Relaxed crystal structures

Sr4Al6MoO16 (I-4m2), relaxed in r2SCAN:
{"group": "I-4m2", "cell": {"a": 9.409, "c": 9.595}, "sites": [["Sr", "8g", 0.2416, 0.2416, 0], ["Al", "2a", 0, 0, 0], ["Al", "2b", 0, 0, 0.5], ["Al", "8i", 0.2481, 0, 0.254], ["Mo", "2c", 0, 0.5, 0.25], ["O", "8h", 0.3388, 0.8388, 0.25], ["O", "8i", 0.1536, 0, 0.0988], ["O", "8i", 0.1641, 0, 0.4155], ["O", "8i", 0.347, 0, 0.858]]}

InAlO2 (R-3m), relaxed in r2SCAN:
{"group": "R-3m", "cell": {"a": 2.897, "c": 19.326}, "sites": [["In", "3a", 0, 0, 0], ["Al", "3b", 0, 0, 0.5], ["O", "6c", 0, 0, 0.117]]}

InAlO2 (Pna21), relaxed in r2SCAN:
{"group": "Pna2_1", "cell": {"a": 5.68, "b": 7.856, "c": 5.18}, "sites": [["In", "4a", 0.439, 0.122, 0.51], ["Al", "4a", 0.0143, 0.1266, -0.0126], ["O", "4a", 0.2704, 0.2423, 0.8985], ["O", "4a", 0.0096, 0.0682, 0.3155]]}
